Relaxed structures from a DFT study of an O vacancy in a stack of amorphous Al2O3 between TiN(001) electrodes

They can include metastable forms and reference structures, such as a clean host or a free molecule. Learned potentials proposed many of the starting structures, and made any amorphous part.

A periodic cell (Al68N65O101Ti65), relaxed in HSE06:
299
Lattice="10.79 0 0 0 10.79 0 0.0712 -0.8978 25.9764" pbc="T T T"
Ti 6.316 2.34 0.02
N 8.298 2.717 0.045
Ti 3.855 3.939 0.011
Ti 7.801 4.776 0.015
N 0.838 7.705 0.022
N 9.111 9.353 0.044
N 6.683 0.214 0.068
Ti 8.687 0.6 0.095
Ti 2.064 1.422 0.119
Ti 10.263 3.112 0.058
Ti 1.226 5.716 0.065
Ti 5.486 6.462 0.096
N 7.475 6.915 0.12
Ti 9.546 7.344 0.076
Ti 2.859 8.178 0.117
Ti 0.337 9.69 0.144
Ti 4.662 10.651 0.126
Ti 7.146 8.966 0.164
Ti 3.33 6.05 2.002
Ti 0.033 1.11 2.134
N 2.078 1.481 2.123
Ti 4.122 1.895 2.072
N 6.231 2.313 2.097
Ti 8.344 2.722 2.139
N 10.375 3.146 2.094
Ti 1.628 3.566 2.064
N 3.74 3.976 2.056
Ti 5.828 4.406 2.117
N 7.888 4.796 2.121
Ti 9.958 5.183 2.109
N 1.25 5.633 2.092
N 5.41 6.462 2.129
N 9.553 7.279 2.148
Ti 0.852 7.675 2.131
N 2.912 8.116 2.135
Ti 5.006 8.542 2.134
N 7.064 8.954 2.149
Ti 2.523 10.184 2.071
N 4.567 10.619 2.13
Ti 6.628 0.232 2.164
N 8.733 0.653 2.154
Ti 7.47 6.884 2.166
Ti 9.128 9.353 2.186
N 0.432 9.773 2.16
N 6.649 0.232 4.249
N 10.788 1.067 4.22
Ti 2.066 1.447 4.183
N 4.153 1.898 4.209
Ti 6.259 2.339 4.229
N 8.311 2.719 4.218
Ti 10.346 3.154 4.175
N 1.665 3.554 4.2
Ti 3.776 3.951 4.193
N 5.806 4.382 4.209
Ti 7.844 4.774 4.242
N 9.966 5.209 4.2
Ti 1.296 5.661 4.206
N 3.325 6.039 4.202
Ti 5.361 6.424 4.201
N 7.475 6.874 4.242
N 0.829 7.692 4.246
Ti 2.892 8.144 4.212
N 4.989 8.536 4.196
Ti 0.444 9.75 4.229
N 2.5 10.202 4.202
Ti 4.548 10.643 4.191
Ti 8.735 0.657 4.26
Ti 9.57 7.277 4.266
Ti 7.062 8.946 4.268
N 9.128 9.363 4.282
N 4.563 -0.179 6.296
Ti 6.648 0.175 6.336
N 8.723 0.648 6.348
Ti 10.795 1.077 6.307
N 2.075 1.479 6.282
Ti 4.132 1.936 6.323
N 6.222 2.306 6.286
Ti 8.299 2.707 6.332
N 10.383 3.142 6.333
Ti 1.681 3.57 6.319
N 3.731 3.962 6.293
Ti 5.757 4.39 6.289
N 7.886 4.803 6.314
Ti 10.022 5.219 6.296
N 1.246 5.624 6.294
N 5.382 6.451 6.298
N 9.561 7.277 6.335
N 2.9 8.102 6.305
Ti 4.994 8.516 6.278
N 7.056 8.934 6.323
N 0.411 9.772 6.325
Ti 3.288 5.979 6.383
Ti 7.488 6.917 6.356
Ti 0.819 7.673 6.366
Ti 9.117 9.358 6.353
Ti 2.488 10.201 6.35
Ti 4.452 -0.245 8.317
Ti 1.993 1.35 8.309
Ti 6.317 2.391 8.29
Ti 7.887 4.724 8.315
Ti 1.231 5.661 8.33
Ti 5.394 6.417 8.309
Ti 9.54 7.204 8.331
Ti 2.939 8.227 8.337
Ti 6.947 8.94 8.327
Ti 8.817 0.729 8.367
N 10.789 1.059 8.444
Ti 10.27 3.206 8.403
Ti 3.813 3.944 8.351
N 5.813 4.374 8.425
N 9.956 5.229 8.389
N 4.981 8.527 8.393
Ti 0.489 9.755 8.351
N 6.641 0.225 8.505
N 4.152 1.876 8.455
N 8.323 2.716 8.502
N 1.645 3.565 8.467
N 2.469 10.189 8.503
N 3.355 6.038 8.586
N 7.455 6.859 8.573
N 0.808 7.676 8.622
N 9.134 9.337 8.551
O 4.674 -0.043 10.419
Al 6.575 0.376 10.387
O 2.167 1.531 10.432
Al 4.124 1.894 10.395
O 6.109 2.223 10.447
Al 1.654 3.389 10.39
O 3.508 3.695 10.43
O 10.619 3.557 10.473
Al 3.467 6.282 10.479
Al 7.208 6.814 10.47
O 2.876 8.08 10.525
O 7.227 8.788 10.464
Al 9.129 9.309 10.525
O 8.517 0.331 10.57
O 7.864 4.991 10.602
O 5.392 6.476 10.604
O 0.279 9.569 10.587
O 1.53 5.907 10.737
Al 0.847 7.742 10.67
O 9.653 7.479 10.864
Al 1.333 0.107 11.23
Al 6.843 3.625 11.293
Al 9.381 4.333 11.413
Al 3.698 9.476 11.363
O 8.374 2.876 11.912
O 10.753 1.049 12.023
Al 8.943 1.166 12.097
O 6.631 0.041 12.167
O 4.361 1.853 12.213
O 1.641 3.414 12.217
Al 6.836 8.994 12.24
O 3.558 6.037 12.278
O 7.247 7.088 12.342
O 5.037 8.671 12.4
O 5.953 4.57 12.54
Al 1.809 5.894 12.537
Al 5.345 6.415 12.498
O 8.69 9.155 12.526
Al 9.161 7.265 12.726
O 0.946 7.531 12.675
O 9.754 5.438 12.81
Al 3.12 2.78 12.914
Al 0.611 2.231 13.103
Al 5.543 0.943 13.196
O 8.878 0.626 13.838
O 2.096 1.539 13.754
O 6.392 2.162 14.044
Al 5.693 3.697 14.043
O 1.476 5.035 14.014
O 4.496 -0.071 14.133
O 10.151 2.915 14.144
O 3.891 3.645 14.239
Al 2.704 -0.132 14.259
O 5.177 6.998 14.253
Al 1.305 8.305 14.253
O 2.976 8.819 14.272
Al 4.798 8.829 14.332
Al 8.562 9.675 14.324
Al 10.591 4.656 14.441
O 6.759 9.424 14.542
O 9.306 7.982 14.565
O 0.84 10.004 14.713
Al 9.099 1.657 15.276
Al 2.617 4.102 15.44
O 6.254 4.746 15.357
O 9.415 5.456 15.518
Al 4.937 5.966 15.607
O 0.893 7.19 15.55
O 3.208 5.679 15.924
O 2.674 0.527 16.013
O 0.931 3.952 16.025
Al 9.966 7.146 16.099
O 8.385 -0.101 16.152
Al 0.955 0.101 16.212
Al 7.933 4.718 16.15
O 8.116 2.883 16.263
O 4.887 9.068 16.277
Al 6.419 10.089 16.253
O 10.569 1.437 16.386
O 5.799 1.026 16.646
Al 4.025 1.377 16.795
O 3.471 3.087 16.864
Al 1.821 6.255 16.936
O 5.177 6.527 17.228
O 9.889 8.623 17.229
Al 0.361 2.9 17.278
Al 6.835 2.26 17.418
O 7.741 5.707 17.526
Al 4.211 8.008 17.537
O 2.455 7.814 17.643
O 1.092 -0.593 17.839
O 0.186 6.551 17.759
O 7.058 9.429 17.845
Al 8.781 9.885 17.769
O 6.017 3.646 18.132
Al 0.743 8.393 18.126
Al 6.197 5.441 18.207
O 1.92 4.958 18.278
O 3.835 0.787 18.425
O 1.534 2.212 18.406
O 10.073 3.777 18.387
Al 2.854 3.496 18.596
Al 2.097 0.568 18.709
O 7.903 1.51 18.718
Al 0.219 5.281 19.099
O 4.789 8.098 19.198
Al 8.922 2.854 19.37
Al 6.321 8.907 19.372
O 9.277 9.973 19.519
O 5.476 5.516 19.815
O 0.48 8.316 19.889
O 9.642 6.175 20.037
O 5.746 1.932 20.131
O 3.745 3.327 20.113
O 7.766 3.901 20.15
O 5.762 -0.451 20.165
Al 4.33 0.776 20.239
Al 6.996 0.798 20.215
Al 5.705 3.701 20.18
O 7.552 8.011 20.203
O 2.495 0.257 20.311
Al 9.442 8.014 20.268
O 10.008 1.959 20.446
Al 4.522 6.855 20.529
O 0.904 4.481 20.628
O 2.801 6.756 20.694
Al 9.655 0.253 20.946
Al 8.66 5.125 21.074
Al 1.725 8.036 21.165
Al 0.196 3.063 21.524
O 7.985 0.366 21.593
O 5.367 7.565 21.903
O 0.165 0.056 22.049
Al 2.018 0.389 22.004
O 3.999 1.13 22.015
O 5.566 3.735 22.007
Al 1.622 5.395 22.001
Al 7.276 7.702 21.993
O 9.174 8.19 22.023
O 1.728 2.328 22.075
Al 3.781 3.11 22.064
O 9.661 4.101 22.1
O 7.497 5.921 22.087
O 2.367 9.329 22.122
O 0.832 6.948 22.253
O 3.218 4.843 22.482
Al 6.612 4.694 23.093
Al 7.409 -0.194 23.312
Al 10.358 7.673 23.252
O 6.839 8.838 23.35
O 0.949 4.415 23.585
Al 5.073 8.163 23.641
Al 4.429 0.89 23.816
Al 10.727 0.143 23.914
O 1.987 0.368 23.885
O 6.216 0.976 23.866
O 3.572 2.654 23.879
Al 9.793 4.496 23.883
Al 3.735 5.646 23.948
O 3.31 7.407 23.893
Al 2.464 9.213 23.925
O 4.299 9.788 23.931
O 10.682 2.027 23.966
Al 1.627 2.646 23.951
O 7.972 4.065 24.024
O 5.488 5.718 23.977
O 9.667 6.298 24.043
O 0.509 8.989 24.031
O 8.969 -0.214 24.052
N 3.386 5.173 25.74
N 5.149 7.724 25.833
N 4.237 0.974 25.862
N 1.74 2.652 25.892
N 5.886 3.493 25.936
N 10.034 4.293 25.864
N 2.542 9.288 25.913
N 10.859 0.154 25.962

A periodic cell (Al68N65O102Ti65), relaxed in HSE06:
300
Lattice="10.79 0 0 0 10.79 0 0.0712 -0.8978 25.9764" pbc="T T T"
N 10.778 1.048 0.002
Ti 6.311 2.298 0.024
Ti 3.844 3.967 0.013
Ti 7.796 4.756 0.024
N 0.825 7.703 0.034
N 6.67 0.201 0.07
Ti 8.668 0.627 0.098
Ti 2.062 1.424 0.124
N 8.288 2.715 0.051
Ti 10.254 3.123 0.058
Ti 1.216 5.731 0.07
Ti 5.471 6.521 0.111
N 7.468 6.924 0.143
Ti 9.532 7.321 0.088
Ti 2.879 8.154 0.135
N 9.102 9.351 0.081
Ti 4.653 10.605 0.134
Ti 7.123 8.981 0.196
Ti 0.333 9.677 0.16
Ti 3.34 6.035 2.009
Ti 0.029 1.089 2.145
N 2.073 1.49 2.136
Ti 4.116 1.918 2.084
N 6.227 2.319 2.108
N 10.374 3.152 2.105
Ti 1.644 3.533 2.066
N 3.74 3.975 2.069
Ti 5.832 4.401 2.133
N 7.886 4.8 2.134
Ti 9.942 5.215 2.124
N 1.248 5.635 2.091
N 5.406 6.461 2.149
Ti 0.841 7.713 2.146
N 2.908 8.133 2.146
Ti 2.501 10.236 2.086
N 4.564 10.63 2.138
Ti 6.63 0.252 2.182
N 8.728 0.659 2.167
Ti 8.333 2.735 2.152
Ti 7.466 6.878 2.186
N 9.552 7.292 2.169
Ti 4.998 8.542 2.157
N 7.057 8.962 2.172
Ti 9.133 9.351 2.208
N 0.427 9.784 2.177
N 10.794 1.084 4.234
Ti 2.074 1.469 4.191
N 4.16 1.914 4.216
Ti 6.266 2.343 4.243
N 8.315 2.737 4.239
Ti 10.35 3.183 4.207
N 1.67 3.574 4.212
Ti 3.771 3.977 4.216
N 5.809 4.402 4.22
N 9.972 5.228 4.222
Ti 1.293 5.683 4.224
N 3.33 6.054 4.218
Ti 5.364 6.455 4.228
Ti 2.897 8.152 4.235
N 4.996 8.548 4.226
Ti 0.446 9.759 4.237
N 2.501 10.216 4.213
Ti 4.556 10.639 4.209
N 6.655 0.245 4.271
Ti 8.735 0.688 4.287
Ti 7.859 4.785 4.258
N 7.482 6.891 4.261
Ti 9.576 7.275 4.284
N 0.831 7.708 4.265
Ti 7.071 8.966 4.296
N 9.135 9.379 4.301
N 4.574 -0.158 6.31
Ti 0.017 1.11 6.325
N 2.089 1.508 6.291
Ti 4.147 1.95 6.334
N 6.236 2.32 6.307
Ti 1.695 3.612 6.341
N 3.747 3.985 6.299
Ti 5.776 4.403 6.307
N 7.901 4.822 6.336
Ti 10.037 5.238 6.317
N 1.26 5.65 6.308
N 5.396 6.476 6.314
N 2.913 8.126 6.314
Ti 5.011 8.544 6.299
N 7.07 8.965 6.348
Ti 6.663 0.199 6.35
N 8.738 0.679 6.367
Ti 8.316 2.719 6.356
N 10.396 3.17 6.351
Ti 3.301 6.007 6.388
Ti 7.497 6.948 6.379
N 9.568 7.307 6.365
Ti 0.829 7.684 6.39
Ti 9.125 9.403 6.378
N 0.424 9.796 6.351
Ti 2.5 10.218 6.36
Ti 4.471 -0.209 8.332
Ti 2.025 1.364 8.308
Ti 6.332 2.407 8.314
Ti 3.858 3.953 8.342
Ti 7.901 4.77 8.337
Ti 5.418 6.439 8.316
Ti 2.945 8.277 8.329
Ti 8.842 0.744 8.39
Ti 10.284 3.241 8.413
N 9.973 5.274 8.418
Ti 1.236 5.714 8.357
Ti 9.564 7.258 8.368
N 4.992 8.556 8.413
Ti 6.968 8.966 8.356
Ti 0.501 9.808 8.374
N 10.811 1.1 8.471
N 4.17 1.891 8.479
N 8.34 2.753 8.526
N 1.684 3.596 8.491
N 5.842 4.398 8.459
N 2.488 10.222 8.505
N 6.668 0.24 8.556
N 3.373 6.075 8.581
N 7.471 6.904 8.6
N 0.825 7.745 8.649
N 9.154 9.39 8.608
Al 6.647 0.363 10.448
O 2.184 1.561 10.422
O 6.133 2.179 10.448
Al 1.67 3.375 10.359
O 3.673 3.709 10.433
Al 3.443 6.385 10.435
O 4.616 -0.031 10.474
Al 4.133 1.834 10.457
O 10.654 3.616 10.537
Al 7.206 6.888 10.487
O 7.226 8.867 10.524
O 7.873 5.05 10.596
O 1.525 5.989 10.645
O 5.372 6.538 10.609
O 2.892 8.154 10.591
Al 9.142 9.378 10.612
O 8.601 0.411 10.699
Al 0.85 7.813 10.722
O 0.322 9.69 10.679
O 9.684 7.56 10.879
Al 6.886 3.616 11.168
Al 1.244 0.308 11.311
Al 9.385 4.414 11.436
Al 3.801 9.455 11.433
O 8.384 2.959 11.914
O 1.936 3.655 12.094
O 6.519 0.034 12.192
Al 9.119 1.335 12.175
O 0.15 1.366 12.216
O 3.538 5.791 12.188
O 2.51 -0.418 12.328
O 4.307 2.067 12.273
Al 3.804 3.843 12.292
O 5.82 4.442 12.376
Al 1.674 5.728 12.433
O 7.242 7.098 12.352
O 5.039 8.548 12.415
Al 6.846 9.045 12.378
Al 5.347 6.525 12.477
O 8.712 9.188 12.547
O 1.008 7.47 12.648
O 9.718 5.535 12.807
Al 9.146 7.313 12.759
Al 5.427 1.001 13.185
Al 0.891 2.688 13.233
O 8.928 0.671 13.853
O 1.309 4.891 13.909
Al 5.852 3.659 14.014
O 4.518 -0.174 14.088
O 6.419 2.088 14.069
O 10.089 3.068 14.108
Al 2.744 -0.322 14.195
O 4.112 4.015 14.169
O 5.099 6.853 14.225
Al 1.322 8.194 14.263
O 3.008 8.644 14.341
O 2.022 2.217 14.418
Al 4.814 8.697 14.387
O 6.769 9.309 14.43
Al 8.594 9.708 14.365
Al 10.51 4.758 14.565
O 9.314 8.002 14.556
O 0.886 9.941 14.65
Al 9.213 1.839 15.161
Al 2.537 3.746 15.259
O 6.357 4.71 15.298
Al 4.705 5.61 15.407
O 0.798 7.041 15.48
O 9.282 5.522 15.553
O 3.009 5.416 15.824
O 2.751 0.325 15.944
O 8.352 -0.327 16.113
Al 0.996 0.109 16.125
O 0.8 4.118 16.108
Al 9.914 7.145 16.095
Al 7.888 4.707 16.22
O 4.958 8.92 16.249
Al 6.462 9.974 16.227
O 10.574 1.44 16.325
O 8.145 2.857 16.264
O 5.818 0.902 16.615
Al 4.036 1.238 16.745
O 3.462 2.936 16.803
Al 1.701 5.971 16.857
O 5 6.258 17.053
Al 0.338 2.903 17.274
O 9.883 8.529 17.265
Al 6.846 2.159 17.358
Al 4.175 7.793 17.404
O 2.42 7.635 17.527
O 7.64 5.639 17.62
O 0.165 6.45 17.762
Al 8.772 9.791 17.766
O 1.09 10.122 17.752
O 7.048 9.363 17.863
O 5.986 3.507 18.094
Al 6.044 5.314 18.119
Al 0.783 8.276 18.075
O 1.506 2.116 18.344
O 1.901 4.817 18.326
O 3.812 0.714 18.402
O 10.041 3.713 18.428
Al 2.866 3.362 18.54
Al 2.069 0.475 18.672
O 7.889 1.42 18.691
Al 0.212 5.213 19.115
O 4.79 7.92 19.067
Al 6.263 8.806 19.336
Al 8.88 2.776 19.37
O 9.279 9.918 19.517
O 5.391 5.385 19.761
O 0.496 8.269 19.855
O 9.633 6.131 20.046
O 5.692 -0.549 20.134
O 3.723 3.169 20.098
Al 6.97 0.664 20.164
Al 4.29 0.765 20.218
O 5.762 1.842 20.165
Al 5.73 3.607 20.174
O 7.73 3.824 20.164
O 7.544 7.973 20.174
Al 9.443 7.974 20.231
O 2.449 0.233 20.297
Al 4.481 6.753 20.444
O 9.975 1.908 20.462
O 0.875 4.447 20.664
O 2.772 6.711 20.694
Al 9.641 0.197 20.942
Al 8.631 5.077 21.048
Al 1.712 8.01 21.152
Al 0.161 3.027 21.52
O 7.958 0.29 21.568
O 5.34 7.528 21.788
Al 7.277 7.667 21.941
Al 2.004 0.369 21.999
O 3.958 1.089 22.018
Al 3.756 3.072 22.047
O 5.543 3.699 22.003
Al 1.608 5.375 22.001
O 9.166 8.163 22
O 0.146 0.026 22.062
O 1.695 2.305 22.095
O 9.628 4.069 22.11
O 7.472 5.886 22.064
O 2.357 9.3 22.126
O 0.83 6.934 22.266
O 3.204 4.815 22.483
Al 6.593 4.666 23.084
Al 10.342 7.66 23.24
Al 7.393 -0.209 23.282
O 6.781 8.829 23.268
Al 5.012 8.223 23.433
O 0.93 4.413 23.613
Al 4.415 0.889 23.818
Al 10.712 0.126 23.921
O 1.96 0.338 23.894
O 6.206 0.957 23.868
O 3.558 2.635 23.881
Al 9.773 4.497 23.879
Al 3.745 5.638 23.934
O 3.353 7.41 23.876
Al 2.432 9.214 23.936
O 4.279 9.789 23.924
O 10.666 2.013 23.991
Al 1.609 2.646 23.957
O 7.953 4.062 24.042
O 5.492 5.701 23.982
O 0.486 8.97 24.046
O 8.943 -0.231 24.057
O 9.646 6.299 24.055
N 3.381 5.171 25.735
N 4.227 0.97 25.873
N 1.729 2.657 25.903
N 10.018 4.296 25.877
N 2.54 9.271 25.921
N 5.874 3.493 25.966
N 5.127 7.687 25.952
